Relaxed structures from a DFT study of interstitial H near the interface of pseudomorphic Si0.75Ge0.25 on Si(001)

They can include metastable forms and reference structures, such as a clean host or a free molecule. Learned potentials proposed many of the starting structures, and made any amorphous part.

A periodic cell (Ge30HSi210, charge +1), relaxed in r2SCAN:
241
Lattice="12.174 0 0 0 12.174 0 0 0 32.9198" pbc="T T T"
Si 7.91 0.597 0.68
Si 11.554 1.854 0.682
Si 3.032 3.032 0.702
Si 6.673 4.287 0.682
Ge 10.333 5.477 0.703
Si 1.822 6.677 0.694
Si 5.466 7.924 0.699
Ge 9.116 9.133 0.708
Ge 0.622 10.305 0.68
Si 4.264 11.562 0.706
Si 6.101 6.108 2.049
Ge -0.001 0.022 2.072
Si 3.651 1.213 2.068
Ge 7.305 2.444 2.071
Si 10.953 3.634 2.091
Si 2.402 4.849 2.054
Si 9.743 7.307 2.112
Si 1.215 8.468 2.088
Si 4.852 9.737 2.079
Si 8.467 10.977 2.08
Si 1.852 0.605 3.446
Si 5.463 1.796 3.443
Si 0.585 4.284 3.438
Ge 4.245 5.499 3.432
Si 7.904 6.711 3.432
Si 3.028 9.11 3.437
Si 9.152 3.031 3.469
Si 11.573 7.891 3.468
Si 6.667 10.351 3.455
Ge 10.3 11.566 3.489
Si 6.084 0.01 4.825
Ge 1.172 2.432 4.833
Ge 8.53 4.88 4.846
Si 3.607 7.317 4.84
Si 7.291 8.517 4.787
Si 10.961 9.705 4.819
Si 2.426 10.941 4.778
Si 9.708 1.243 4.882
Ge 4.879 3.623 4.86
Si 12.172 6.077 4.852
Si 4.241 11.544 6.131
Si 7.883 0.627 6.222
Si 2.994 3.102 6.225
Si 10.377 5.469 6.249
Si 1.818 6.684 6.221
Ge 5.477 7.89 6.202
Ge 9.129 9.075 6.199
Ge 0.604 10.355 6.216
Si 11.518 1.827 6.265
Si 6.702 4.27 6.26
Si 3.343 1.123 7.387
Si 12.125 0.011 7.627
Si 7.38 2.469 7.595
Si 10.976 3.662 7.635
Si 2.426 4.888 7.634
Si 6.087 6.067 7.628
Si 9.723 7.252 7.62
Si 1.2 8.495 7.583
Ge 4.869 9.781 7.612
Ge 8.533 10.967 7.611
H 4.6 1.408 8.323
Si 1.754 0.605 9.016
Si 9.169 3.049 9.018
Si 0.617 4.276 9.008
Si 4.269 5.459 8.983
Si 7.91 6.657 8.981
Ge 11.552 7.916 9.006
Ge 2.996 9.133 9.002
Si 6.711 10.353 8.997
Si 10.354 11.566 9.033
Si 5.792 1.958 9.22
Si 9.748 1.214 10.38
Si 1.255 2.467 10.367
Si 4.87 3.713 10.445
Si 8.5 4.86 10.367
Si 0.029 6.084 10.393
Ge 3.661 7.27 10.418
Ge 7.317 8.508 10.384
Si 10.957 9.76 10.418
Si 2.385 10.973 10.379
Ge 6.17 12.153 10.455
Si 8 0.627 11.839
Ge 11.602 1.8 11.762
Si 3.044 3.049 11.78
Si 6.72 4.282 11.793
Ge 10.332 5.515 11.75
Si 1.811 6.676 11.801
Si 5.503 7.879 11.8
Si 9.143 9.161 11.788
Si 0.611 10.344 11.779
Ge 4.216 11.586 11.781
Si 1.244 8.526 13.134
Si 3.619 1.244 13.17
Si 7.332 2.459 13.151
Ge 10.962 3.663 13.188
Si 2.449 4.87 13.16
Si 6.104 6.084 13.184
Si 9.705 7.342 13.153
Ge 4.885 9.713 13.192
Si 8.554 10.96 13.186
Si 0.021 12.135 13.175
Si 1.833 0.576 14.533
Ge 5.485 1.834 14.542
Si 0.652 4.26 14.534
Si 4.268 5.48 14.537
Si 7.918 6.712 14.546
Ge 11.561 7.949 14.521
Si 10.373 11.556 14.541
Si 9.105 3.077 14.556
Si 3.024 9.108 14.56
Si 6.736 10.361 14.562
Ge 9.727 1.223 15.923
Ge 1.235 2.421 15.929
Si 4.877 3.685 15.932
Si 8.52 4.894 15.92
Ge 0.024 6.075 15.937
Si 3.663 7.297 15.915
Si 7.319 8.53 15.918
Si 10.958 9.77 15.941
Si 2.439 10.943 15.912
Si 6.091 12.154 15.934
Si 7.887 0.598 17.312
Si 11.564 1.831 17.324
Si 3.081 3.055 17.307
Si 6.703 4.278 17.286
Si 10.332 5.47 17.303
Si 1.868 6.704 17.313
Si 5.488 7.92 17.273
Si 9.136 9.135 17.289
Si 0.617 10.358 17.289
Si 4.258 11.557 17.28
Si 3.666 1.214 18.649
Si 7.302 2.444 18.65
Si 6.091 6.099 18.648
Si 4.872 9.737 18.645
Si 0.005 0 18.661
Si 10.953 3.657 18.667
Si 2.449 4.871 18.666
Si 9.744 7.309 18.651
Si 1.229 8.531 18.652
Si 8.52 10.951 18.66
Si 1.835 0.614 20.011
Si 5.483 1.828 20.015
Si 9.126 3.042 20.017
Si 0.613 4.267 20.015
Si 4.272 5.484 20.018
Si 7.916 6.703 20.011
Si 11.573 7.916 20.007
Si 3.05 9.136 20.014
Si 6.694 10.344 20.014
Si 10.349 11.563 20.015
Si 6.091 0 21.372
Si 9.739 1.216 21.373
Si 1.22 2.438 21.371
Si 4.874 3.654 21.374
Si 8.521 4.873 21.371
Si 0.004 6.092 21.372
Si 3.655 7.309 21.374
Si 7.304 8.522 21.376
Si 10.959 9.738 21.372
Si 2.441 10.962 21.372
Si 7.915 0.606 22.733
Si 11.567 1.827 22.729
Si 3.045 3.048 22.731
Si 6.698 4.261 22.733
Si 10.349 5.48 22.728
Si 1.828 6.7 22.732
Si 5.479 7.914 22.735
Si 9.132 9.13 22.732
Si 0.611 10.351 22.729
Si 4.264 11.57 22.732
Si 0 0.002 24.09
Si 3.652 1.221 24.09
Si 7.306 2.433 24.09
Si 10.957 3.653 24.089
Si 2.434 4.872 24.09
Si 6.087 6.087 24.092
Si 9.739 7.304 24.09
Si 1.217 8.525 24.09
Si 4.87 9.742 24.091
Si 8.523 10.956 24.093
Si 1.825 0.612 25.448
Si 5.478 1.826 25.448
Si 9.131 3.042 25.448
Si 0.608 4.263 25.448
Si 4.26 5.479 25.449
Si 7.914 6.694 25.449
Si 11.564 7.914 25.449
Si 3.043 9.134 25.448
Si 6.695 10.347 25.45
Si 10.348 11.567 25.451
Si 6.083 0 26.808
Si 9.738 1.218 26.811
Si 1.216 2.438 26.809
Si 4.867 3.651 26.806
Si 8.518 4.865 26.808
Si 12.171 6.088 26.809
Si 3.649 7.306 26.804
Si 7.304 8.52 26.807
Si 10.955 9.74 26.809
Si 2.433 10.96 26.807
Si 7.907 0.608 28.167
Si 11.564 1.828 28.169
Si 3.043 3.045 28.167
Si 6.69 4.257 28.167
Si 10.343 5.474 28.166
Si 1.825 6.698 28.165
Si 5.476 7.91 28.161
Si 9.128 9.132 28.168
Si 0.609 10.349 28.166
Si 4.257 11.567 28.169
Si 0.001 0.001 29.525
Si 3.648 1.22 29.53
Si 7.294 2.431 29.529
Si 10.951 3.651 29.532
Si 2.433 4.873 29.524
Si 6.075 6.084 29.523
Si 9.73 7.3 29.521
Si 1.217 8.524 29.525
Si 4.869 9.735 29.519
Si 8.517 10.958 29.528
Si 1.824 0.609 30.889
Si 5.47 1.826 30.897
Si 9.119 3.039 30.886
Si 0.61 4.261 30.883
Si 4.252 5.479 30.892
Si 7.898 6.696 30.877
Si 11.559 7.906 30.872
Si 3.05 9.124 30.883
Si 6.688 10.348 30.884
Si 10.347 11.572 30.88
Si 1.213 2.437 32.248
Si 8.487 4.866 32.23
Si 0.011 6.092 32.236
Si 7.271 8.514 32.236
Si 10.946 9.733 32.214
Si 2.467 10.958 32.234
Si 9.735 1.217 32.251
Si 4.851 3.653 32.257
Si 3.645 7.303 32.26
Si 6.081 12.17 32.252

A periodic cell (Ge30HSi210, charge +1), relaxed in r2SCAN:
241
Lattice="12.174 0 0 0 12.174 0 0 0 32.9198" pbc="T T T"
Si 7.915 0.604 0.682
Si 11.563 1.86 0.686
Si 3.037 3.041 0.7
Si 6.68 4.293 0.684
Ge 10.334 5.49 0.698
Si 1.828 6.697 0.698
Si 5.47 7.94 0.694
Ge 9.12 9.143 0.707
Ge 0.629 10.315 0.683
Si 4.271 11.57 0.704
Si 2.404 4.86 2.046
Si 6.116 6.126 2.038
Ge 0.01 0.03 2.08
Si 3.659 1.223 2.065
Ge 7.314 2.449 2.077
Si 10.947 3.646 2.081
Si 9.747 7.318 2.112
Si 1.228 8.489 2.102
Si 4.86 9.749 2.08
Si 8.476 10.986 2.082
Si 5.47 1.79 3.445
Si 0.576 4.31 3.421
Ge 4.249 5.533 3.408
Si 7.912 6.717 3.436
Si 1.87 0.612 3.451
Si 9.162 3.034 3.477
Si 11.576 7.908 3.467
Si 3.04 9.148 3.455
Si 6.675 10.356 3.455
Ge 10.308 11.574 3.493
Si 6.108 0.01 4.835
Ge 1.145 2.443 4.807
Ge 4.927 3.659 4.826
Si 3.614 7.337 4.837
Si 7.3 8.523 4.791
Si 10.968 9.717 4.826
Si 2.45 10.977 4.822
Si 9.727 1.247 4.892
Ge 8.534 4.883 4.852
Si 12.167 6.093 4.85
Si 2.929 3.364 6.051
Si 7.902 0.635 6.228
Si 1.804 6.74 6.211
Ge 5.489 7.874 6.201
Ge 9.138 9.082 6.206
Ge 0.609 10.378 6.223
Si 4.286 11.555 6.171
Si 11.53 1.837 6.285
Si 6.72 4.259 6.278
Si 10.38 5.475 6.253
H 3.199 2.204 7.098
Si 0 0.029 7.644
Si 7.318 2.433 7.62
Si 10.952 3.663 7.642
Si 2.402 4.971 7.648
Si 6.089 6.057 7.634
Si 9.724 7.254 7.624
Si 1.197 8.527 7.596
Ge 4.896 9.755 7.623
Ge 8.547 10.972 7.621
Si 3.764 0.923 7.843
Si 5.543 1.843 9.046
Si 9.13 3.03 9.008
Si 0.607 4.261 9.007
Si 4.276 5.444 8.995
Si 7.912 6.648 8.986
Ge 11.554 7.912 9.013
Ge 3.007 9.128 9.014
Si 6.727 10.345 9.014
Si 10.38 11.573 9.034
Si 1.798 0.572 9.066
Si 9.738 1.21 10.377
Si 1.264 2.455 10.375
Si 4.861 3.643 10.4
Si 8.49 4.842 10.365
Si 0.027 6.072 10.396
Ge 3.662 7.257 10.425
Ge 7.321 8.495 10.392
Si 10.954 9.756 10.422
Si 2.379 10.937 10.43
Ge 6.144 12.165 10.424
Ge 10.323 5.502 11.747
Si 7.974 0.621 11.817
Ge 11.594 1.794 11.756
Si 3.049 3.048 11.781
Si 6.692 4.254 11.763
Si 1.809 6.664 11.806
Si 5.503 7.869 11.806
Si 9.142 9.154 11.792
Si 0.596 10.318 11.805
Ge 4.228 11.566 11.792
Si 7.324 2.451 13.139
Si 3.617 1.234 13.166
Ge 10.96 3.655 13.188
Si 2.449 4.86 13.165
Si 6.097 6.058 13.169
Si 9.703 7.331 13.153
Si 1.238 8.505 13.15
Ge 4.886 9.699 13.204
Si 8.54 10.96 13.174
Si 0.014 12.131 13.176
Si 1.83 0.569 14.531
Ge 5.482 1.826 14.539
Si 9.097 3.068 14.547
Si 0.649 4.252 14.536
Si 4.267 5.473 14.538
Si 7.909 6.697 14.536
Ge 11.553 7.932 14.53
Si 10.361 11.551 14.535
Si 3.022 9.097 14.567
Si 6.737 10.352 14.565
Ge 9.721 1.218 15.92
Ge 1.232 2.413 15.928
Si 4.875 3.677 15.931
Si 8.516 4.885 15.916
Ge 0.02 6.062 15.944
Si 3.662 7.288 15.919
Si 7.318 8.517 15.914
Si 10.951 9.764 15.936
Si 2.434 10.936 15.912
Si 6.088 12.148 15.933
Si 7.883 0.593 17.311
Si 11.559 1.825 17.321
Si 3.078 3.049 17.307
Si 6.7 4.271 17.285
Si 10.327 5.461 17.304
Si 1.865 6.696 17.315
Si 5.487 7.914 17.274
Si 9.133 9.126 17.287
Si 0.611 10.353 17.286
Si 4.255 11.551 17.279
Si 3.664 1.209 18.648
Si 7.3 2.439 18.65
Si 6.091 6.093 18.648
Si 4.87 9.733 18.644
Si 10.95 3.649 18.668
Si 2.447 4.865 18.667
Si 9.742 7.303 18.65
Si 1.226 8.527 18.65
Si 8.517 10.945 18.657
Si 0.001 12.169 18.659
Si 1.832 0.61 20.009
Si 5.481 1.824 20.015
Si 9.124 3.038 20.018
Si 0.61 4.262 20.015
Si 4.272 5.48 20.018
Si 7.915 6.699 20.011
Si 11.571 7.911 20.007
Si 3.048 9.133 20.012
Si 6.691 10.341 20.013
Si 10.346 11.559 20.013
Si 9.738 1.212 21.373
Si 1.219 2.434 21.371
Si 4.873 3.651 21.375
Si 8.52 4.87 21.371
Si 0.003 6.089 21.372
Si 3.655 7.307 21.373
Si 7.303 8.52 21.375
Si 10.958 9.735 21.37
Si 2.44 10.96 21.371
Si 6.09 12.172 21.372
Si 7.914 0.605 22.733
Si 11.566 1.826 22.728
Si 3.043 3.047 22.73
Si 6.698 4.261 22.733
Si 10.349 5.479 22.728
Si 1.828 6.699 22.731
Si 5.479 7.914 22.734
Si 9.132 9.13 22.731
Si 0.61 10.35 22.727
Si 4.263 11.569 22.731
Si 0 0.002 24.089
Si 3.653 1.221 24.089
Si 7.307 2.433 24.09
Si 10.957 3.653 24.088
Si 2.435 4.872 24.09
Si 6.087 6.087 24.092
Si 9.74 7.304 24.09
Si 1.218 8.525 24.089
Si 4.871 9.742 24.09
Si 8.524 10.956 24.093
Si 1.825 0.614 25.448
Si 5.479 1.828 25.447
Si 9.132 3.044 25.448
Si 0.608 4.265 25.448
Si 4.26 5.48 25.448
Si 7.915 6.696 25.449
Si 11.565 7.916 25.449
Si 3.043 9.136 25.447
Si 6.696 10.349 25.45
Si 10.349 11.569 25.451
Si 6.086 0.003 26.807
Si 9.741 1.222 26.811
Si 1.218 2.441 26.809
Si 4.87 3.654 26.806
Si 8.52 4.869 26.808
Si -0.001 6.091 26.809
Si 3.651 7.309 26.803
Si 7.306 8.523 26.807
Si 10.958 9.742 26.809
Si 2.435 10.963 26.806
Si 7.91 0.613 28.166
Si 11.567 1.834 28.17
Si 3.045 3.05 28.167
Si 6.693 4.262 28.168
Si 10.345 5.479 28.167
Si 1.827 6.703 28.165
Si 5.477 7.915 28.16
Si 9.13 9.136 28.167
Si 0.611 10.354 28.165
Si 4.259 11.572 28.168
Si 0.005 0.006 29.525
Si 3.652 1.226 29.53
Si 7.299 2.436 29.529
Si 10.956 3.658 29.534
Si 2.437 4.878 29.525
Si 6.077 6.09 29.521
Si 9.733 7.306 29.522
Si 1.221 8.53 29.525
Si 4.872 9.741 29.517
Si 8.522 10.965 29.526
Si 1.828 0.615 30.889
Si 5.474 1.834 30.896
Si 9.124 3.045 30.887
Si 0.615 4.271 30.886
Si 4.256 5.487 30.893
Si 7.899 6.704 30.876
Si 11.563 7.915 30.872
Si 3.053 9.132 30.882
Si 6.691 10.358 30.88
Si 10.351 11.578 30.881
Si 1.218 2.443 32.248
Si 8.49 4.874 32.227
Si 0.017 6.104 32.238
Si 7.277 8.526 32.233
Si 10.952 9.741 32.216
Si 2.472 10.966 32.234
Si 6.088 0.004 32.251
Si 9.742 1.223 32.253
Si 4.858 3.661 32.257
Si 3.65 7.313 32.258

A periodic cell (Ge30HSi210, net moment 1 μB), relaxed in r2SCAN:
241
Lattice="12.174 0 0 0 12.174 0 0 0 32.9198" pbc="T T T"
Si 7.927 0.601 0.684
Si 11.578 1.855 0.686
Si 3.049 3.034 0.708
Si 6.69 4.29 0.686
Ge 10.356 5.478 0.708
Si 1.84 6.685 0.708
Si 5.477 7.928 0.702
Ge 9.136 9.147 0.699
Ge 0.651 10.305 0.676
Si 4.282 11.566 0.711
Si 6.116 6.112 2.049
Ge 0.045 0.021 2.065
Si 3.671 1.216 2.077
Ge 7.324 2.447 2.075
Si 10.984 3.635 2.097
Si 2.419 4.851 2.06
Si 9.771 7.326 2.097
Si 1.244 8.483 2.105
Si 4.869 9.74 2.085
Si 8.488 10.981 2.082
Ge 4.261 5.497 3.439
Si 7.93 6.739 3.405
Si 1.88 0.61 3.465
Si 5.483 1.8 3.453
Si 9.178 3.034 3.463
Si 0.615 4.275 3.459
Si 11.593 7.898 3.471
Si 3.053 9.137 3.466
Si 6.683 10.355 3.458
Ge 10.345 11.56 3.463
Si 6.091 0.006 4.833
Ge 8.571 4.916 4.808
Si 3.623 7.319 4.841
Si 7.305 8.52 4.79
Si 10.985 9.712 4.824
Si 2.475 10.974 4.826
Si 9.768 1.234 4.853
Ge 1.228 2.434 4.867
Ge 4.883 3.62 4.874
Si 0.02 6.082 4.852
Si 7.948 0.592 6.157
Si 6.743 4.313 6.197
Si 10.398 5.474 6.247
Si 1.834 6.686 6.225
Ge 5.489 7.881 6.206
Ge 9.145 9.081 6.2
Ge 0.625 10.367 6.224
Si 4.271 11.609 6.206
Si 11.549 1.826 6.268
Si 3.044 3.056 6.287
Si 7.653 2.54 7.362
Si 12.146 0.017 7.642
Si 3.578 1.196 7.615
Si 11.008 3.667 7.631
Si 2.449 4.885 7.626
Si 6.098 6.051 7.633
Si 9.732 7.252 7.617
Si 1.209 8.497 7.586
Ge 4.873 9.775 7.604
Ge 8.532 10.966 7.621
H 6.379 2.203 8.314
Si 1.786 0.613 9.006
Si 9.209 3.056 9.009
Si 0.645 4.277 9.01
Si 4.271 5.447 8.991
Si 7.915 6.655 8.978
Ge 11.558 7.915 9.007
Ge 3 9.138 9.009
Si 6.698 10.348 9.001
Si 10.36 11.566 9.028
Si 5.145 1.749 9.243
Si 9.723 1.203 10.373
Si 1.241 2.452 10.371
Si 8.478 4.845 10.357
Si 0.023 6.075 10.392
Ge 3.655 7.264 10.417
Ge 7.309 8.502 10.383
Si 10.945 9.757 10.417
Si 2.366 10.975 10.384
Ge 6.097 12.138 10.444
Si 4.801 3.685 10.462
Ge 10.314 5.505 11.741
Si 7.945 0.632 11.8
Ge 11.576 1.796 11.756
Si 2.994 3.065 11.814
Si 6.684 4.25 11.766
Si 1.801 6.672 11.804
Si 5.493 7.869 11.802
Si 9.13 9.158 11.786
Si 0.596 10.337 11.78
Ge 4.189 11.546 11.808
Si 7.31 2.451 13.142
Si 9.689 7.333 13.147
Si 1.23 8.521 13.137
Si 3.6 1.237 13.168
Ge 10.943 3.658 13.186
Si 2.411 4.876 13.191
Si 6.086 6.059 13.166
Ge 4.864 9.687 13.216
Si 8.522 10.969 13.16
Si 0.002 12.133 13.171
Si 1.816 0.571 14.533
Ge 5.466 1.827 14.54
Si 9.083 3.071 14.548
Si 4.252 5.475 14.539
Si 7.897 6.699 14.534
Ge 11.544 7.941 14.519
Si 10.345 11.555 14.525
Si 0.618 4.263 14.552
Si 3.003 9.092 14.576
Si 6.723 10.355 14.56
Ge 9.711 1.219 15.918
Ge 1.218 2.416 15.93
Si 4.862 3.679 15.93
Si 8.503 4.888 15.917
Si 3.647 7.285 15.924
Si 7.307 8.521 15.911
Si 10.938 9.769 15.93
Si 2.423 10.938 15.913
Si 6.078 12.149 15.931
Ge 12.172 6.076 15.95
Si 7.874 0.594 17.31
Si 11.548 1.825 17.323
Si 3.067 3.05 17.306
Si 6.689 4.273 17.285
Si 10.31 5.467 17.309
Si 1.852 6.695 17.319
Si 5.477 7.916 17.272
Si 9.123 9.129 17.285
Si 0.598 10.354 17.284
Si 4.245 11.552 17.278
Si 3.656 1.21 18.648
Si 7.292 2.44 18.649
Si 6.082 6.096 18.648
Si 4.863 9.734 18.644
Si 10.941 3.652 18.668
Si 2.438 4.864 18.67
Si 9.73 7.307 18.655
Si 1.217 8.529 18.651
Si 8.51 10.947 18.657
Si 12.167 12.169 18.66
Si 1.825 0.61 20.01
Si 5.475 1.825 20.015
Si 9.117 3.038 20.018
Si 0.602 4.261 20.017
Si 4.264 5.481 20.019
Si 7.905 6.701 20.014
Si 11.564 7.912 20.008
Si 3.041 9.134 20.012
Si 6.685 10.342 20.014
Si 10.339 11.558 20.014
Si 9.733 1.212 21.374
Si 1.215 2.434 21.372
Si 4.869 3.652 21.375
Si 8.516 4.871 21.372
Si -0.001 6.089 21.373
Si 3.65 7.308 21.373
Si 7.298 8.522 21.378
Si 10.954 9.735 21.372
Si 2.436 10.96 21.372
Si 6.087 12.172 21.372
Si 7.912 0.604 22.734
Si 11.563 1.824 22.73
Si 3.041 3.046 22.731
Si 6.695 4.26 22.735
Si 10.346 5.478 22.729
Si 1.825 6.698 22.732
Si 5.475 7.914 22.736
Si 9.129 9.129 22.733
Si 0.608 10.349 22.729
Si 4.261 11.568 22.732
Si 0 0 24.091
Si 3.652 1.22 24.09
Si 7.306 2.433 24.091
Si 10.957 3.652 24.09
Si 2.435 4.872 24.091
Si 6.087 6.087 24.093
Si 9.74 7.302 24.091
Si 1.218 8.524 24.091
Si 4.87 9.742 24.092
Si 8.523 10.955 24.095
Si 1.827 0.612 25.449
Si 5.48 1.826 25.449
Si 0.609 4.263 25.449
Si 4.262 5.478 25.45
Si 3.045 9.134 25.45
Si 9.133 3.042 25.45
Si 7.916 6.693 25.45
Si 11.566 7.914 25.45
Si 6.697 10.347 25.452
Si 10.35 11.566 25.453
Si 6.089 0 26.81
Si 9.744 1.219 26.814
Si 1.222 2.439 26.809
Si 4.873 3.652 26.808
Si 8.523 4.866 26.811
Si 0.002 6.089 26.811
Si 3.655 7.306 26.806
Si 7.311 8.52 26.809
Si 10.961 9.74 26.811
Si 2.439 10.961 26.808
Si 7.914 0.609 28.17
Si 11.573 1.832 28.171
Si 3.051 3.046 28.168
Si 6.697 4.258 28.171
Si 10.35 5.476 28.169
Si 1.832 6.699 28.166
Si 5.485 7.909 28.162
Si 9.135 9.133 28.171
Si 0.616 10.351 28.167
Si 4.264 11.567 28.17
Si 0.014 0.006 29.525
Si 3.66 1.222 29.532
Si 7.306 2.432 29.533
Si 10.963 3.655 29.537
Si 2.444 4.875 29.526
Si 6.086 6.084 29.527
Si 9.741 7.302 29.525
Si 1.228 8.526 29.526
Si 4.882 9.735 29.518
Si 8.528 10.961 29.53
Si 1.838 0.611 30.89
Si 5.482 1.828 30.9
Si 9.133 3.041 30.891
Si 0.625 4.267 30.888
Si 4.263 5.481 30.896
Si 7.91 6.697 30.882
Si 11.572 7.91 30.875
Si 3.065 9.125 30.882
Si 6.699 10.35 30.885
Si 10.361 11.579 30.879
Si 1.232 2.44 32.25
Si 8.505 4.869 32.236
Si 0.03 6.1 32.242
Si 7.285 8.517 32.24
Si 10.968 9.743 32.212
Si 2.491 10.96 32.23
Si 9.754 1.22 32.257
Si 4.866 3.655 32.261
Si 3.658 7.306 32.263
Si 6.098 12.172 32.256
